Relaxed surfaces of Ti4GaC3 (P63/mmc)

Miller indices refer to the conventional cell with roughly a = 3.1 Å, c = 23.2 Å. A slab's termination, or an adsorbate's site, needn't be the most stable one. Unless it was free, the lattice is the bulk crystal's, which may come from another functional.

A (0001) slab with H added as an adsorbate (24 C, 8 Ga, 1 H and 32 Ti atoms), relaxed in r2SCAN with the first 32 atoms held:
65
Lattice="6.1608 0 0 -3.0804 5.3354 0 0 0 35.6825" pbc="T T F"
Ga 1.54 0.889 6.137
Ga 4.621 0.889 6.137
Ga 0 3.557 6.137
Ga 3.08 3.557 6.137
Ti 0 0 8.29
Ti 3.08 0 8.29
Ti -1.54 2.668 8.29
Ti 1.54 2.668 8.29
C 0 1.778 9.357
C 3.08 1.778 9.357
C -1.54 4.446 9.357
C 1.54 4.446 9.357
Ti 1.54 0.889 10.696
Ti 4.621 0.889 10.696
Ti 0 3.557 10.696
Ti 3.08 3.557 10.696
C 0 0 11.894
C 3.08 0 11.894
C -1.54 2.668 11.894
C 1.54 2.668 11.894
Ti 0 1.778 13.092
Ti 3.08 1.778 13.092
Ti -1.54 4.446 13.092
Ti 1.54 4.446 13.092
C 1.54 0.889 14.44
C 4.621 0.889 14.44
C 0 3.557 14.44
C 3.08 3.557 14.44
Ti 0 0 15.495
Ti 3.08 0 15.495
Ti -1.54 2.668 15.495
Ti 1.54 2.668 15.495
Ga 0 1.778 17.688
Ga 3.08 1.778 17.688
Ga -1.54 4.446 17.688
Ga 1.54 4.446 17.688
Ti 3.08 0 19.88
Ti -1.541 2.668 19.879
Ti 1.541 2.668 19.879
Ti -3.08 5.335 19.879
C 1.54 0.889 20.933
C 4.62 0.889 20.933
C 0 3.557 20.933
C 3.08 3.557 20.933
Ti 0 1.778 22.275
Ti 3.08 1.777 22.278
Ti -1.539 4.447 22.278
Ti 1.539 4.447 22.278
C 3.08 0 23.485
C -1.541 2.668 23.474
C 1.541 2.668 23.474
C -3.08 5.335 23.474
Ti 1.531 0.895 24.669
Ti 4.63 0.895 24.669
Ti 0 3.546 24.669
Ti 3.08 3.557 24.661
C 3.08 1.774 26.036
C -1.536 4.449 26.036
C 1.536 4.449 26.036
C 0 1.778 26.051
Ti 3.08 0 27.045
Ti 1.559 2.679 27.06
Ti 4.602 2.679 27.06
Ti 3.08 5.314 27.06
H 3.08 3.557 28.07

A (0001) slab with H added as an adsorbate (24 C, 8 Ga, 1 H and 32 Ti atoms), relaxed in r2SCAN with the first 32 atoms held:
65
Lattice="6.1608 0 0 -3.0804 5.3354 0 0 0 35.6825" pbc="T T F"
Ga 1.54 0.889 6.137
Ga 4.621 0.889 6.137
Ga 0 3.557 6.137
Ga 3.08 3.557 6.137
Ti 0 0 8.29
Ti 3.08 0 8.29
Ti -1.54 2.668 8.29
Ti 1.54 2.668 8.29
C 0 1.778 9.357
C 3.08 1.778 9.357
C -1.54 4.446 9.357
C 1.54 4.446 9.357
Ti 1.54 0.889 10.696
Ti 4.621 0.889 10.696
Ti 0 3.557 10.696
Ti 3.08 3.557 10.696
C 0 0 11.894
C 3.08 0 11.894
C -1.54 2.668 11.894
C 1.54 2.668 11.894
Ti 0 1.778 13.092
Ti 3.08 1.778 13.092
Ti -1.54 4.446 13.092
Ti 1.54 4.446 13.092
C 1.54 0.889 14.44
C 4.621 0.889 14.44
C 0 3.557 14.44
C 3.08 3.557 14.44
Ti 0 0 15.495
Ti 3.08 0 15.495
Ti -1.54 2.668 15.495
Ti 1.54 2.668 15.495
Ga 0 1.778 17.69
Ga 3.08 1.777 17.69
Ga -1.539 4.447 17.69
Ga 1.539 4.447 17.69
Ti 0 0 19.884
Ti 3.08 0 19.886
Ti -1.54 2.668 19.884
Ti 1.54 2.668 19.884
C 1.539 0.89 20.939
C 4.622 0.89 20.939
C 0 3.556 20.939
C 3.08 3.557 20.938
Ti 0 1.778 22.279
Ti 3.08 1.781 22.285
Ti -1.543 4.445 22.285
Ti 1.543 4.445 22.285
C 3.08 0 23.477
C 1.544 2.67 23.488
C 4.616 2.67 23.488
C 3.08 5.331 23.488
Ti 1.539 0.89 24.668
Ti 4.622 0.89 24.668
Ti 0 3.555 24.668
Ti 3.08 3.557 24.695
C 0 1.778 25.916
C 3.08 1.786 26.099
C -1.546 4.443 26.099
C 1.546 4.443 26.099
Ti 3.08 0 27.068
Ti 0 0.086 27.071
Ti -1.465 2.624 27.071
Ti 1.465 2.624 27.071
H 0 1.778 28.262

A (0001) slab with S added as an adsorbate (24 C, 8 Ga, 1 S and 32 Ti atoms), relaxed in r2SCAN with the first 32 atoms held:
65
Lattice="6.1608 0 0 -3.0804 5.3354 0 0 0 35.6825" pbc="T T F"
Ga 1.54 0.889 6.137
Ga 4.621 0.889 6.137
Ga 0 3.557 6.137
Ga 3.08 3.557 6.137
Ti 0 0 8.29
Ti 3.08 0 8.29
Ti -1.54 2.668 8.29
Ti 1.54 2.668 8.29
C 0 1.778 9.357
C 3.08 1.778 9.357
C -1.54 4.446 9.357
C 1.54 4.446 9.357
Ti 1.54 0.889 10.696
Ti 4.621 0.889 10.696
Ti 0 3.557 10.696
Ti 3.08 3.557 10.696
C 0 0 11.894
C 3.08 0 11.894
C -1.54 2.668 11.894
C 1.54 2.668 11.894
Ti 0 1.778 13.092
Ti 3.08 1.778 13.092
Ti -1.54 4.446 13.092
Ti 1.54 4.446 13.092
C 1.54 0.889 14.44
C 4.621 0.889 14.44
C 0 3.557 14.44
C 3.08 3.557 14.44
Ti 0 0 15.495
Ti 3.08 0 15.495
Ti -1.54 2.668 15.495
Ti 1.54 2.668 15.495
Ga 0 1.778 17.69
Ga 3.08 1.776 17.691
Ga -1.538 4.447 17.691
Ga 1.538 4.447 17.691
Ti 0 0 19.885
Ti 3.08 0 19.885
Ti -1.541 2.668 19.885
Ti 1.541 2.668 19.885
C 1.54 0.889 20.939
C 4.62 0.889 20.939
C 0 3.557 20.939
C 3.08 3.557 20.94
Ti 0 1.778 22.28
Ti 3.08 1.779 22.286
Ti -1.54 4.446 22.286
Ti 1.54 4.446 22.286
C 0 0.002 23.483
C 3.08 0 23.491
C -1.539 2.667 23.483
C 1.539 2.667 23.483
Ti 1.527 0.897 24.677
Ti 4.634 0.897 24.677
Ti 0 3.542 24.677
Ti 3.08 3.557 24.679
C 3.08 1.777 26.036
C -1.539 4.447 26.036
C 1.539 4.447 26.036
C 0 1.778 26.063
Ti 3.08 0 27.035
Ti 1.563 2.681 27.093
Ti 4.598 2.681 27.093
Ti 3.08 5.31 27.093
S 3.08 3.557 28.798

A (0001) slab with S added as an adsorbate (24 C, 8 Ga, 1 S and 32 Ti atoms), relaxed in r2SCAN with the first 32 atoms held:
65
Lattice="6.1608 0 0 -3.0804 5.3354 0 0 0 35.6825" pbc="T T F"
Ga 1.54 0.889 6.137
Ga 4.621 0.889 6.137
Ga 0 3.557 6.137
Ga 3.08 3.557 6.137
Ti 0 0 8.29
Ti 3.08 0 8.29
Ti -1.54 2.668 8.29
Ti 1.54 2.668 8.29
C 0 1.778 9.357
C 3.08 1.778 9.357
C -1.54 4.446 9.357
C 1.54 4.446 9.357
Ti 1.54 0.889 10.696
Ti 4.621 0.889 10.696
Ti 0 3.557 10.696
Ti 3.08 3.557 10.696
C 0 0 11.894
C 3.08 0 11.894
C -1.54 2.668 11.894
C 1.54 2.668 11.894
Ti 0 1.778 13.092
Ti 3.08 1.778 13.092
Ti -1.54 4.446 13.092
Ti 1.54 4.446 13.092
C 1.54 0.889 14.44
C 4.621 0.889 14.44
C 0 3.557 14.44
C 3.08 3.557 14.44
Ti 0 0 15.495
Ti 3.08 0 15.495
Ti -1.54 2.668 15.495
Ti 1.54 2.668 15.495
Ga 0 1.778 17.69
Ga 3.08 1.776 17.69
Ga -1.538 4.447 17.69
Ga 1.538 4.447 17.69
Ti 0 0 19.884
Ti 3.08 0 19.888
Ti -1.541 2.668 19.884
Ti 1.541 2.668 19.884
C 1.539 0.89 20.94
C 4.622 0.89 20.94
C 0 3.556 20.94
C 3.08 3.557 20.939
Ti 0 1.778 22.274
Ti 3.08 1.783 22.288
Ti -1.544 4.444 22.288
Ti 1.544 4.444 22.288
C 3.08 0 23.473
C 1.543 2.67 23.489
C 4.617 2.67 23.489
C 3.08 5.332 23.489
Ti 1.535 0.892 24.663
Ti 4.625 0.892 24.663
Ti 0 3.551 24.663
Ti 3.08 3.557 24.709
C 0 1.778 25.918
C 3.08 1.771 26.097
C -1.534 4.45 26.097
C 1.534 4.45 26.097
Ti 3.08 0 27.037
Ti 0 0.077 27.071
Ti -1.473 2.629 27.071
Ti 1.473 2.629 27.071
S 0 1.778 28.854

A (0001) slab with OH added as an adsorbate (24 C, 8 Ga, 1 H, 1 O and 32 Ti atoms), relaxed in r2SCAN with the first 32 atoms held:
66
Lattice="6.1608 0 0 -3.0804 5.3354 0 0 0 35.6825" pbc="T T F"
Ga 1.54 0.889 6.137
Ga 4.621 0.889 6.137
Ga 0 3.557 6.137
Ga 3.08 3.557 6.137
Ti 0 0 8.29
Ti 3.08 0 8.29
Ti -1.54 2.668 8.29
Ti 1.54 2.668 8.29
C 0 1.778 9.357
C 3.08 1.778 9.357
C -1.54 4.446 9.357
C 1.54 4.446 9.357
Ti 1.54 0.889 10.696
Ti 4.621 0.889 10.696
Ti 0 3.557 10.696
Ti 3.08 3.557 10.696
C 0 0 11.894
C 3.08 0 11.894
C -1.54 2.668 11.894
C 1.54 2.668 11.894
Ti 0 1.778 13.092
Ti 3.08 1.778 13.092
Ti -1.54 4.446 13.092
Ti 1.54 4.446 13.092
C 1.54 0.889 14.44
C 4.621 0.889 14.44
C 0 3.557 14.44
C 3.08 3.557 14.44
Ti 0 0 15.495
Ti 3.08 0 15.495
Ti -1.54 2.668 15.495
Ti 1.54 2.668 15.495
Ga 0 1.779 17.688
Ga 3.077 1.779 17.688
Ga -1.542 4.446 17.688
Ga 1.538 4.445 17.688
Ti 3.077 0 19.878
Ti 6.157 0 19.878
Ti 1.537 2.668 19.88
Ti 4.617 2.668 19.878
C 1.536 0.89 20.934
C 4.617 0.89 20.935
C -0.004 3.557 20.934
C 3.077 3.557 20.934
Ti -0.004 1.779 22.281
Ti 3.076 1.779 22.281
Ti -1.544 4.446 22.275
Ti 1.536 4.446 22.281
C 1.536 2.668 23.485
C 4.616 2.669 23.476
C -0.005 5.335 23.476
C 3.078 5.335 23.476
Ti 1.536 0.873 24.674
Ti 4.617 0.89 24.674
Ti -0.019 3.566 24.674
Ti 3.091 3.566 24.674
C -0.004 1.779 26.027
C 3.076 1.779 26.027
C 1.536 4.446 26.027
C -1.545 4.446 26.064
Ti 1.536 2.668 27.027
Ti 3.101 0.015 27.084
Ti 6.132 0.015 27.085
Ti 4.616 2.64 27.085
O 4.616 0.89 28.348
H 4.614 0.889 29.307

A (0001) slab with OH added as an adsorbate (24 C, 8 Ga, 1 H, 1 O and 32 Ti atoms), relaxed in r2SCAN with the first 32 atoms held:
66
Lattice="6.1608 0 0 -3.0804 5.3354 0 0 0 35.6825" pbc="T T F"
Ga 1.54 0.889 6.137
Ga 4.621 0.889 6.137
Ga 0 3.557 6.137
Ga 3.08 3.557 6.137
Ti 0 0 8.29
Ti 3.08 0 8.29
Ti -1.54 2.668 8.29
Ti 1.54 2.668 8.29
C 0 1.778 9.357
C 3.08 1.778 9.357
C -1.54 4.446 9.357
C 1.54 4.446 9.357
Ti 1.54 0.889 10.696
Ti 4.621 0.889 10.696
Ti 0 3.557 10.696
Ti 3.08 3.557 10.696
C 0 0 11.894
C 3.08 0 11.894
C -1.54 2.668 11.894
C 1.54 2.668 11.894
Ti 0 1.778 13.092
Ti 3.08 1.778 13.092
Ti -1.54 4.446 13.092
Ti 1.54 4.446 13.092
C 1.54 0.889 14.44
C 4.621 0.889 14.44
C 0 3.557 14.44
C 3.08 3.557 14.44
Ti 0 0 15.495
Ti 3.08 0 15.495
Ti -1.54 2.668 15.495
Ti 1.54 2.668 15.495
Ga 0 1.777 17.689
Ga 3.08 1.776 17.69
Ga -1.539 4.445 17.69
Ga 1.539 4.445 17.69
Ti 1.541 2.665 19.883
Ti 4.62 2.665 19.883
Ti 0 5.332 19.887
Ti 3.08 5.332 19.883
C 1.539 0.886 20.936
C 4.621 0.886 20.936
C 0 3.553 20.936
C 3.08 3.554 20.937
Ti 0 1.775 22.274
Ti 3.08 1.78 22.288
Ti -1.544 4.44 22.288
Ti 1.544 4.44 22.288
C 1.543 2.665 23.485
C 4.618 2.665 23.485
C 0 5.332 23.472
C 3.08 5.329 23.485
Ti 1.532 0.89 24.664
Ti 4.629 0.89 24.664
Ti 0 3.544 24.663
Ti 3.08 3.554 24.717
C 0 1.775 25.923
C 3.08 1.774 26.091
C -1.539 4.443 26.086
C 1.539 4.443 26.086
Ti 0 5.329 27.017
Ti 0 0.066 27.085
Ti -1.478 2.63 27.086
Ti 1.478 2.63 27.086
O 0 1.764 28.428
H 0 1.762 29.39

A (0001) slab with N added as an adsorbate (24 C, 8 Ga, 1 N and 32 Ti atoms), relaxed in r2SCAN with the first 32 atoms held:
65
Lattice="6.1608 0 0 -3.0804 5.3354 0 0 0 35.6825" pbc="T T F"
Ga 1.54 0.889 6.137
Ga 4.621 0.889 6.137
Ga 0 3.557 6.137
Ga 3.08 3.557 6.137
Ti 0 0 8.29
Ti 3.08 0 8.29
Ti -1.54 2.668 8.29
Ti 1.54 2.668 8.29
C 0 1.778 9.357
C 3.08 1.778 9.357
C -1.54 4.446 9.357
C 1.54 4.446 9.357
Ti 1.54 0.889 10.696
Ti 4.621 0.889 10.696
Ti 0 3.557 10.696
Ti 3.08 3.557 10.696
C 0 0 11.894
C 3.08 0 11.894
C -1.54 2.668 11.894
C 1.54 2.668 11.894
Ti 0 1.778 13.092
Ti 3.08 1.778 13.092
Ti -1.54 4.446 13.092
Ti 1.54 4.446 13.092
C 1.54 0.889 14.44
C 4.621 0.889 14.44
C 0 3.557 14.44
C 3.08 3.557 14.44
Ti 0 0 15.495
Ti 3.08 0 15.495
Ti -1.54 2.668 15.495
Ti 1.54 2.668 15.495
Ga -0.003 1.78 17.686
Ga 3.083 1.78 17.686
Ga -1.54 4.443 17.686
Ga 1.54 4.446 17.687
Ti 0 0 19.874
Ti 3.08 0 19.874
Ti -1.54 2.668 19.872
Ti 1.54 2.668 19.874
C 1.54 0.889 20.931
C 4.621 0.89 20.931
C -0.001 3.557 20.931
C 3.081 3.557 20.931
Ti -0.005 1.781 22.271
Ti 3.085 1.781 22.271
Ti -1.54 4.441 22.271
Ti 1.54 4.446 22.269
C -1.54 2.668 23.476
C 1.54 2.672 23.476
C 0.004 5.333 23.476
C 3.077 5.333 23.476
Ti 1.54 0.889 24.622
Ti 4.621 0.87 24.677
Ti 0.016 3.566 24.677
Ti 3.064 3.566 24.677
C -0.012 1.785 25.993
C 3.092 1.785 25.993
C -1.54 4.433 25.993
C 1.54 4.446 26.123
Ti -1.54 2.668 27.003
Ti 0.105 0.061 27.124
Ti 2.975 0.061 27.124
Ti 1.54 2.547 27.124
N 1.54 0.889 28.142

A (10-18) slab (36 C, 12 Ga and 48 Ti atoms), relaxed in r2SCAN:
96
Lattice="3.0804 0 0 0 31.5041 0 0 0 26.2952" pbc="T T F"
C 0 0.204 7.26
Ti 1.54 7.831 7.79
C 0 9.121 7.827
Ti 1.54 23.014 7.873
Ti 0 29.832 7.85
Ga 1.54 20.144 7.973
Ti 1.54 10.713 8.217
Ti 1.54 0.764 8.315
C 0 12.171 8.262
C 0 27.76 8.293
Ti 1.54 13.591 8.595
C 0 15.227 8.678
Ti 1.54 16.533 8.835
Ti 0 25.833 8.772
Ga 1.54 3.591 8.93
C 0 23.574 9.026
C 1.54 30.272 9.188
Ti 1.54 28.132 9.649
Ti 0 5.899 9.711
Ga 0 18.661 9.656
C 1.54 7.283 9.754
Ti 0 21.579 9.8
Ti 0 8.882 10.088
C 1.54 26.043 10.135
C 1.54 10.352 10.245
Ti 0 11.846 10.479
Ti 0 30.563 10.601
Ga 0 1.862 10.662
C 1.54 13.403 10.681
Ti 1.54 23.966 10.685
Ti 0 14.794 10.772
C 1.54 21.776 11.155
C 0 28.561 11.245
Ga 1.54 16.965 11.617
Ti 1.54 4.079 11.659
C 0 5.469 11.704
Ti 1.54 19.799 11.737
Ti 0 26.354 11.66
Ti 1.54 7.056 12.005
C 0 24.264 12.136
C 0 8.533 12.183
Ti 1.54 10.03 12.362
C 0 11.606 12.638
Ti 1.54 28.746 12.572
Ti 1.54 13.008 12.741
Ti 0 22.189 12.685
Ga 1.54 0.029 12.755
C 0 19.99 13.111
C 1.54 26.754 13.184
Ga 0 15.211 13.54
Ti 0 2.232 13.554
Ti 1.54 24.555 13.61
C 1.54 3.634 13.657
Ti 0 17.998 13.723
Ti 0 5.21 13.934
C 1.54 6.707 14.112
C 1.54 22.48 14.16
Ti 0 8.184 14.291
C 1.54 9.771 14.591
Ti 0 11.16 14.636
Ti 1.54 20.39 14.635
Ti 0 26.945 14.558
Ga 0 29.779 14.678
C 1.54 18.183 15.05
C 0 24.968 15.14
Ti 1.54 0.446 15.523
C 0 1.837 15.614
Ga 1.54 13.377 15.634
Ti 0 22.778 15.61
Ti 1.54 16.181 15.694
Ti 1.54 3.394 15.816
C 0 4.888 16.05
Ti 1.54 6.358 16.208
C 0 20.701 16.161
C 0 7.956 16.541
Ti 1.54 25.165 16.496
Ti 1.54 9.341 16.584
Ti 0 18.612 16.646
Ga 1.54 28.083 16.639
C 0 16.472 17.107
C 1.54 23.17 17.27
Ga 0 11.649 17.366
Ti 1.54 20.911 17.523
Ti 0 30.211 17.46
C 1.54 0.013 17.617
Ti 0 1.648 17.7
C 1.54 3.069 18.033
Ti 0 14.476 17.98
C 1.54 18.984 18.002
Ti 0 4.527 18.078
Ga 0 26.6 18.322
Ti 1.54 16.912 18.445
Ti 0 23.73 18.423
C 1.54 6.119 18.468
Ti 0 7.409 18.505
C 1.54 15.036 19.036

A (10-13) slab (30 C, 10 Ga and 40 Ti atoms), relaxed in r2SCAN with the first 53 atoms held:
80
Lattice="3.0804 0 0 1.5402 24.5173 0 0 0 32.1807" pbc="T T F"
Ti 3.08 9.763 11.859
C 1.54 8.34 12.308
Ti 1.54 19.321 12.337
Ti 3.08 21.876 12.279
Ti 3.08 16.759 12.393
Ti 3.08 6.917 12.757
C 1.54 5.353 13.158
Ga 3.08 14.107 13.359
Ti 1.54 11.745 13.484
C 1.54 17.467 13.578
C 3.08 20.163 13.569
C 1.54 22.86 13.559
Ti 3.08 4.065 13.654
Ga 1.54 1.703 13.779
C 3.08 10.456 13.98
Ti 1.54 8.892 14.38
Ti 3.08 23.568 14.745
C 3.08 7.469 14.83
Ti 1.54 21.005 14.8
Ti 1.54 15.888 14.915
Ti 3.08 18.45 14.859
Ti 1.54 6.047 15.279
C 3.08 4.482 15.68
Ga 1.54 13.236 15.88
Ti 3.08 10.874 16.005
C 3.08 16.596 16.1
C 1.54 19.293 16.09
C 3.08 21.989 16.081
Ti 1.54 3.194 16.175
Ga 3.08 0.832 16.301
C 1.54 9.586 16.501
Ti 3.08 8.021 16.902
Ti 3.08 20.135 17.322
Ti 1.54 22.697 17.266
C 1.54 6.598 17.351
Ti 3.08 15.017 17.436
Ti 1.54 17.58 17.38
Ti 3.08 5.176 17.801
C 1.54 3.611 18.201
Ga 3.08 12.365 18.402
Ti 1.54 10.003 18.527
C 1.54 15.725 18.621
C 3.08 18.422 18.612
C 1.54 21.119 18.602
Ti 3.08 2.323 18.697
Ga 3.08 24.478 18.822
C 3.08 8.715 19.023
Ti 1.54 7.15 19.423
Ti 1.54 19.264 19.844
Ti 3.08 21.826 19.788
C 3.08 5.728 19.873
Ti 3.08 16.709 19.902
Ti 1.54 4.305 20.322
Ti 3.08 18.483 7.615
C 1.54 19.338 8.53
Ti 1.54 17.621 9.887
Ti 3.08 20.145 9.942
Ga 1.54 14.871 10.957
C 1.54 21.113 11.022
Ti 3.08 12.572 11.054
C 3.08 18.366 11.071
C 1.54 11.271 11.357
C 3.08 2.78 20.736
Ga 1.54 11.565 20.698
Ti 3.08 9.114 21.068
C 3.08 20.207 21.088
Ti 1.54 1.459 21.207
C 1.54 17.484 21.169
Ga 1.54 23.61 21.333
C 1.54 7.86 21.563
Ti 3.08 6.285 21.873
Ti 3.08 18.462 22.249
Ti 1.54 20.982 22.282
C 1.54 4.901 22.436
Ti 3.08 3.461 22.721
C 1.54 1.932 23.297
Ti 3.08 0.655 23.634
C 1.54 19.295 23.686
Ga 3.08 22.862 23.769
Ti 3.08 20.189 24.551

A (0001) slab (12 C, 4 Ga and 16 Ti atoms), relaxed in r2SCAN:
32
Lattice="3.0804 0 0 0 5.3354 0 0 0 37.8743" pbc="T T F"
Ga 1.54 0.175 7.499
Ti 1.54 2.742 9.524
Ti 0 0.028 9.565
C 0 1.843 10.551
C 1.54 4.476 10.643
Ti 0 3.607 11.948
Ti 1.54 0.933 11.952
C 0 0.05 13.144
C 1.54 2.709 13.149
Ti 0 1.825 14.342
Ti 1.54 4.492 14.346
C 1.54 0.935 15.693
C 0 3.604 15.691
Ti 0 0.045 16.747
Ti 1.54 2.714 16.746
Ga 0 1.825 18.937
Ga 1.54 4.493 18.937
Ti 0 0.046 21.128
Ti 1.54 2.713 21.128
C 1.54 0.936 22.184
C 0 3.603 22.182
Ti 0 1.825 23.528
Ti 1.54 4.492 23.532
C 0 0.042 24.725
C 1.54 2.718 24.73
Ti 1.54 0.939 25.927
Ti 0 3.601 25.923
C 0 1.808 27.231
C 1.54 4.511 27.324
Ti 1.54 2.696 28.309
Ti 0 0.074 28.351
Ga 0 2.843 30.375

A (10-19) slab (36 C, 12 Ga and 48 Ti atoms), relaxed in r2SCAN with the first 35 atoms held:
96
Lattice="3.0804 0 0 1.5402 33.369 0 0 0 25.6285" pbc="T T F"
C 1.54 16.853 10.726
Ti 3.08 18.226 10.868
C 1.54 29.53 11.055
Ti 1.54 7.465 11.243
C 3.08 8.838 11.385
Ti 1.54 27.419 11.428
Ti 1.54 10.414 11.737
C 1.54 25.203 11.694
Ti 1.54 0.582 11.794
Ga 1.54 20.388 11.827
C 3.08 11.886 11.982
Ga 1.54 3.384 12.136
Ti 1.54 13.358 12.226
Ti 1.54 23.19 12.169
C 3.08 31.938 12.27
Ti 3.08 29.722 12.535
C 3.08 14.934 12.578
Ti 1.54 16.307 12.72
C 3.08 27.611 12.908
Ti 3.08 5.546 13.096
C 1.54 6.919 13.238
Ti 3.08 25.499 13.281
C 3.08 23.283 13.546
Ti 3.08 8.495 13.59
Ti 1.54 32.032 13.647
Ga 3.08 18.469 13.68
C 1.54 9.967 13.834
Ga 3.08 1.464 13.989
Ti 3.08 21.271 14.022
Ti 3.08 11.438 14.079
C 1.54 30.019 14.122
C 1.54 13.014 14.431
Ti 1.54 27.803 14.388
Ti 3.08 14.387 14.573
C 1.54 25.691 14.761
C 1.54 33.068 7.472
Ti 1.54 11.4 7.563
C 3.08 12.687 7.661
Ti 1.54 31.175 7.873
Ti 1.54 14.262 8.123
C 1.54 28.997 8.095
Ti 1.54 4.364 8.169
C 3.08 15.718 8.24
Ga 1.54 7.099 8.46
Ti 1.54 27.125 8.456
C 1.54 2.547 8.648
Ti 1.54 17.126 8.64
Ga 1.54 23.755 8.581
Ti 1.54 0.206 8.655
C 3.08 18.754 8.787
Ti 1.54 20.039 9.039
C 3.08 31.417 9.199
Ti 3.08 9.376 9.399
C 1.54 10.753 9.502
Ti 3.08 29.314 9.548
C 3.08 27.123 9.805
Ti 3.08 2.497 9.912
Ti 3.08 12.337 9.905
Ga 3.08 22.097 10.033
C 1.54 13.802 10.13
Ga 3.08 5.331 10.277
Ti 3.08 25.121 10.325
C 3.08 0.5 10.443
Ti 3.08 15.285 10.426
Ti 1.54 31.652 10.724
Ti 1.54 3.635 14.937
C 3.08 5.028 15.112
Ti 1.54 23.56 15.12
Ti 1.54 6.578 15.393
Ga 1.54 16.548 15.538
C 1.54 21.394 15.458
Ti 3.08 30.101 15.49
C 3.08 8.061 15.69
Ga 3.08 33.126 15.773
Ti 1.54 9.524 15.914
Ti 1.54 19.318 15.881
C 3.08 28.092 16.018
Ti 3.08 25.923 16.223
C 3.08 11.112 16.317
Ti 1.54 12.491 16.421
C 3.08 23.796 16.741
Ti 3.08 1.818 16.777
Ti 3.08 21.564 16.864
C 1.54 3.105 17.023
Ti 3.08 4.735 17.18
C 3.08 19.471 17.196
Ga 1.54 31.476 17.238
Ga 3.08 14.839 17.333
Ti 1.54 28.119 17.354
C 1.54 6.144 17.581
Ti 3.08 17.589 17.643
Ti 3.08 7.601 17.698
C 1.54 26.19 17.725
Ti 1.54 24.249 17.981
C 1.54 9.176 18.158
Ti 3.08 10.464 18.255

A (10-17) slab (30 C, 10 Ga and 40 Ti atoms), relaxed in r2SCAN with the first 31 atoms held:
80
Lattice="3.0804 0 0 1.5402 29.7617 0 0 0 24.6357" pbc="T T F"
C 1.54 28.991 10.436
C 1.54 20.585 10.515
Ti 3.08 27.611 10.466
Ti 1.54 0.836 10.589
C 3.08 2.327 10.649
Ti 1.54 3.818 10.708
Ti 1.54 6.806 10.831
C 3.08 13.831 10.782
C 3.08 5.426 10.861
Ti 1.54 18.42 11.054
Ga 3.08 9.07 11.514
Ti 3.08 11.893 11.504
C 1.54 16.371 11.687
Ti 3.08 20.85 11.87
Ga 3.08 23.672 11.86
Ti 1.54 14.322 12.32
Ti 1.54 25.937 12.543
C 3.08 27.317 12.513
C 3.08 18.912 12.592
C 1.54 0.653 12.726
Ti 1.54 28.924 12.666
Ti 3.08 2.144 12.785
C 1.54 3.752 12.938
Ti 3.08 5.132 12.908
C 1.54 12.157 12.859
Ti 3.08 16.746 13.131
Ga 1.54 7.396 13.591
Ti 1.54 10.219 13.582
C 3.08 14.697 13.764
Ti 1.54 19.176 13.947
Ga 1.54 21.998 13.937
Ti 3.08 14.762 7.478
C 1.54 19.481 7.676
Ga 3.08 11.862 7.785
Ti 3.08 24.139 7.796
Ga 3.08 26.871 7.792
C 1.54 0.911 8.337
Ti 1.54 17.68 8.283
Ti 1.54 29.333 8.386
C 1.54 3.986 8.525
C 3.08 22.405 8.515
Ti 3.08 2.492 8.581
C 1.54 15.474 8.557
Ti 3.08 5.43 8.749
C 1.54 7.073 8.7
Ti 3.08 8.386 8.773
Ti 3.08 20.125 8.797
Ti 1.54 13.516 9.446
Ga 1.54 10.542 9.558
C 3.08 18.021 9.597
Ti 1.54 22.52 9.774
Ga 1.54 25.37 9.769
Ti 3.08 15.958 10.25
Ti 3.08 12.66 14.377
Ti 3.08 24.263 14.608
C 1.54 25.675 14.602
C 1.54 17.243 14.696
Ti 3.08 27.243 14.697
Ti 1.54 0.469 14.844
C 1.54 28.751 14.804
C 3.08 2.081 15.042
Ti 1.54 3.461 14.969
C 3.08 10.534 14.97
Ti 1.54 15.154 15.179
Ga 3.08 5.775 15.57
Ti 3.08 8.544 15.903
Ga 3.08 20.481 15.941
C 1.54 13.125 15.994
Ti 3.08 17.492 16.01
Ti 1.54 10.953 16.327
C 3.08 15.616 16.64
Ti 1.54 22.7 16.632
C 3.08 24.017 16.735
Ti 1.54 25.635 16.694
C 1.54 9.135 16.946
C 3.08 27.09 16.917
Ti 1.54 28.546 16.855
Ti 3.08 1.696 17.047
C 1.54 0.407 17.115
Ti 3.08 13.759 17.157
